Relaxed point defects in SiSe2 (I-43m)

Each is one defect in a periodic cell, named by the atoms that it adds and removes. Nearby atoms may have rearranged, and its site needn't be the most stable one. Unless it was free, the lattice is the bulk crystal's, which may come from another functional.

Al in place of one Si atom (AlSe36Si17, charge +1), relaxed in r2SCAN:
54
Lattice="0 -10.5689 0 0 0 10.5689 -15.8534 -5.2845 5.2845" pbc="T T T"
Se -3.975 -6.705 1.343
Se -3.997 -1.398 1.372
Se -1.7 -3.924 1.494
Si -5.3 -10.576 2.626
Si -0.172 -5.166 2.615
Se -1.265 -6.815 3.728
Se -6.692 -11.908 3.848
Se -3.846 -9.275 3.837
Se -9.101 -4.047 3.855
Se -9.064 -9.093 4.022
Se -1.416 -1.45 3.994
Si -10.397 -13.298 5.186
Al -12.523 -10.558 5.274
Si -7.854 -10.567 5.285
Si -2.653 -10.568 5.285
Si -10.394 -7.834 5.381
Se -14.742 -11.457 6.111
Se -9.068 -12.04 6.545
Se -11.817 -14.358 6.648
Se -1.414 -9.12 6.576
Se -6.69 -9.227 6.722
Se -9.099 -6.514 6.71
Se -3.844 -1.294 6.732
Se -11.739 -9.017 6.78
Se -1.263 -3.75 6.846
Si -5.299 -10.562 7.943
Si -10.52 -5.199 7.916
Si -0.175 -5.406 7.953
Se -6.65 -11.979 9.116
Se -14.58 -9.159 9.083
Se -11.961 -6.565 9.08
Se -1.7 -6.648 9.077
Se -3.998 -9.17 9.196
Se -6.738 -6.727 9.241
Se -9.159 -3.91 9.213
Se -3.972 -3.862 9.226
Se -14.333 -14.382 9.27
Si -15.816 -13.222 10.553
Si -5.356 -7.953 10.58
Si -15.816 -7.915 10.585
Si -13.116 -5.284 10.567
Si -7.933 -5.283 10.569
Si -2.829 -5.285 10.569
Si -5.354 -2.615 10.558
Se -14.333 -6.752 11.865
Se -9.157 -6.657 11.927
Se -6.737 -3.841 11.896
Se -6.651 -9.159 12.021
Se -14.581 -11.978 12.054
Se -11.96 -4.001 12.052
Si -10.52 -5.365 13.218
Se -11.745 -12.12 14.354
Se -11.815 -6.775 14.487
Se -14.743 -9.68 15.029

Al in place of one Si atom (AlSe72Si35, charge -1), relaxed in r2SCAN:
108
Lattice="-10.5689 0 10.5689 -10.5689 0 -10.5689 -5.2845 -15.8534 -5.2845" pbc="T T T"
Se -14.502 -11.949 -14.389
Se -14.564 -9.156 -12.026
Se -14.415 -14.413 -11.877
Si -15.868 -13.22 -10.563
Si -15.844 -7.945 -10.585
Si -13.203 -5.289 -10.568
Se -14.422 -6.721 -9.269
Se -17.28 -14.456 -9.247
Se -12.011 -14.545 -9.128
Se -14.547 -12.024 -9.124
Se -17.152 -9.122 -9.121
Se -12.016 -3.967 -9.123
Si -15.849 -10.575 -7.927
Si -10.57 -5.281 -7.934
Se -19.772 -14.512 -6.694
Se -9.262 -14.422 -6.718
Se -22.489 -12.034 -6.663
Se -17.285 -11.876 -6.723
Se -14.41 -9.26 -6.724
Se -11.878 -6.71 -6.718
Se -9.257 -3.85 -6.726
Se -12.006 -12.009 -6.591
Se -19.668 -9.087 -6.563
Se -9.139 -9.13 -6.592
Se -11.994 -1.437 -6.601
Si -21.12 -13.213 -5.358
Si -10.569 -13.213 -5.281
Si -18.5 -10.569 -5.283
Si -13.21 -10.568 -5.284
Si -7.924 -10.568 -5.284
Si -10.568 -7.924 -5.287
Si -10.56 -2.64 -5.289
Si -13.213 -0.01 -5.289
Si -7.933 0.001 -5.288
Si -21.12 -7.924 -5.212
Se -19.668 -12.053 -4.005
Se -9.14 -12.005 -3.976
Se -12.007 -9.125 -3.976
Se -9.124 -1.445 -3.971
Se -22.429 -14.4 -3.875
Se -11.882 -14.425 -3.851
Se -22.489 -9.104 -3.907
Se -19.773 -6.624 -3.875
Se -14.446 -1.335 -3.894
Se -3.852 -1.309 -3.853
Se -14.409 -11.877 -3.844
Se -17.287 -9.262 -3.843
Se -6.759 -9.286 -3.801
Se -9.261 -6.715 -3.85
Se -11.873 -3.841 -3.85
Si -21.145 -15.837 -2.661
Si -15.849 -10.563 -2.639
Si -5.301 -10.639 -2.644
Si -21.126 -5.274 -2.64
Si -10.568 -5.282 -2.64
Si -15.839 -0.009 -2.646
Si -5.285 -0.001 -2.644
Se -17.156 -1.457 -1.453
Se -19.704 -14.543 -1.437
Se -9.128 -14.546 -1.444
Se -17.151 -12.016 -1.446
Se -14.548 -9.114 -1.443
Se -22.576 -6.589 -1.444
Se -12.009 -6.589 -1.44
Se -9.136 -3.973 -1.428
Se -19.734 -3.95 -1.393
Se -6.597 -1.437 -1.435
Se -14.424 -14.418 -1.299
Se -6.645 -11.977 -1.344
Se -17.279 -6.68 -1.323
Se -6.718 -6.722 -1.311
Se -3.849 -3.852 -1.307
Se -14.405 -3.835 -1.314
Si -13.205 -15.851 0
Si -18.496 -15.846 0
Si -15.845 -13.194 0.018
Si -15.869 -7.916 -0.005
Si -18.496 -5.27 0.003
Si -13.219 -5.282 0.003
Si -7.928 -5.294 0
Si -15.847 -2.639 0
Si -5.287 -2.648 -0.001
Se -17.289 -14.416 1.313
Se -17.215 -9.159 1.345
Se -14.416 -6.722 1.307
Se -6.722 -3.852 1.31
Se -17.279 -3.845 1.315
Se -12.007 -14.55 1.444
Se -19.696 -6.591 1.44
Se -9.133 -6.594 1.442
Se -12.001 -3.983 1.438
Se -14.543 -1.443 1.449
Se -3.982 -1.438 1.437
Se -14.565 -11.983 1.459
Si -15.871 -10.498 2.644
Si -5.29 -0.003 2.648
Si -10.581 -5.3 2.662
Se -17.33 -11.849 3.801
Se -14.503 -9.189 3.821
Se -9.268 -3.835 3.838
Se -17.284 -1.299 3.847
Se -6.731 -1.318 3.839
Se -11.861 -6.739 3.874
Se -12.008 -1.431 3.974
Al -13.212 -10.569 5.284
Si -10.575 -2.64 5.285
Se -9.132 -1.435 6.59
Se -11.879 -3.832 6.735

Al in place of one Si atom (AlSe72Si35, atomic moments summing to 0.6 μB), relaxed in r2SCAN:
108
Lattice="-10.5689 0 10.5689 -10.5689 0 -10.5689 -5.2845 -15.8534 -5.2845" pbc="T T T"
Se -14.519 -11.945 -14.428
Se -14.559 -9.156 -12.039
Se -14.423 -14.4 -11.894
Si -13.206 -15.835 -10.581
Si -15.873 -13.214 -10.565
Si -15.846 -7.942 -10.583
Si -13.207 -5.286 -10.574
Se -17.282 -14.451 -9.254
Se -14.409 -6.735 -9.271
Se -12.001 -14.532 -9.137
Se -14.538 -12.017 -9.139
Se -17.157 -9.131 -9.135
Se -9.128 -6.586 -9.128
Se -12.022 -3.972 -9.124
Si -15.847 -10.573 -7.937
Si -10.572 -5.277 -7.929
Se -19.767 -14.511 -6.701
Se -9.265 -14.418 -6.718
Se -22.456 -12.025 -6.681
Se -17.281 -11.878 -6.727
Se -6.755 -11.856 -6.743
Se -14.413 -9.262 -6.727
Se -11.884 -6.708 -6.719
Se -9.252 -3.847 -6.724
Se -12.012 -12.008 -6.594
Se -19.671 -9.105 -6.569
Se -9.148 -9.127 -6.595
Se -11.99 -1.434 -6.611
Si -21.099 -13.218 -5.352
Si -10.58 -13.216 -5.281
Si -18.48 -10.568 -5.281
Si -13.213 -10.568 -5.282
Si -7.949 -10.569 -5.282
Si -10.579 -7.92 -5.285
Si -10.562 -2.639 -5.292
Si -13.211 -0.015 -5.293
Si -21.1 -7.917 -5.214
Se -19.67 -12.034 -3.995
Se -9.149 -12.011 -3.969
Se -12.012 -9.127 -3.972
Se -9.123 -1.427 -3.987
Se -22.422 -14.399 -3.886
Se -22.46 -9.107 -3.885
Se -19.768 -6.621 -3.867
Se -14.436 -1.343 -3.89
Se -11.888 -14.424 -3.846
Se -14.413 -11.875 -3.838
Se -17.282 -9.256 -3.836
Se -6.756 -9.28 -3.822
Se -9.263 -6.718 -3.848
Se -11.873 -3.836 -3.846
Si -21.135 -15.833 -2.659
Si -15.847 -10.562 -2.629
Si -5.318 -10.625 -2.643
Si -21.121 -5.259 -2.633
Si -10.571 -5.281 -2.64
Si -15.835 -0.024 -2.647
Si -5.287 0.001 -2.645
Se -19.696 -14.529 -1.444
Se -9.136 -14.549 -1.437
Se -17.154 -12.004 -1.427
Se -6.649 -11.985 -1.364
Se -14.537 -9.12 -1.428
Se -22.561 -6.588 -1.439
Se -12.003 -6.6 -1.435
Se -9.133 -3.977 -1.427
Se -19.723 -3.939 -1.39
Se -17.159 -1.457 -1.448
Se -6.595 -1.438 -1.438
Se -14.409 -14.4 -1.292
Se -17.279 -6.684 -1.312
Se -6.723 -6.728 -1.313
Se -14.404 -3.854 -1.301
Se -3.852 -3.849 -1.313
Si -18.494 -15.843 -0.003
Si -15.844 -13.194 0.022
Si -15.872 -7.924 -0.001
Si -18.494 -5.264 0.009
Si -13.207 -5.298 0.012
Si -7.925 -5.295 0.007
Si -15.846 -2.64 0.001
Si -5.287 -2.646 0.001
Se -17.291 -14.41 1.316
Se -14.422 -6.735 1.325
Se -6.72 -3.854 1.314
Se -17.271 -3.843 1.324
Se -11.995 -14.552 1.447
Se -17.217 -9.152 1.367
Se -9.132 -6.605 1.446
Se -14.537 -1.435 1.44
Se -3.979 -1.438 1.438
Se -14.555 -11.98 1.477
Se -12.01 -3.988 1.455
Si -15.887 -10.511 2.646
Si -5.295 -0.006 2.646
Si -10.573 -5.302 2.663
Se -9.263 -3.844 3.847
Se -17.291 -1.292 3.832
Se -6.74 -1.313 3.843
Se -14.525 -9.187 3.866
Se -11.857 -6.741 3.887
Se -12.004 -1.432 3.977
Al -13.15 -10.565 5.285
Si -10.571 -2.639 5.29
Si -7.925 0.001 5.294
Se -9.135 -1.434 6.603
Se -11.88 -3.832 6.734
Se -14.417 -1.305 6.717
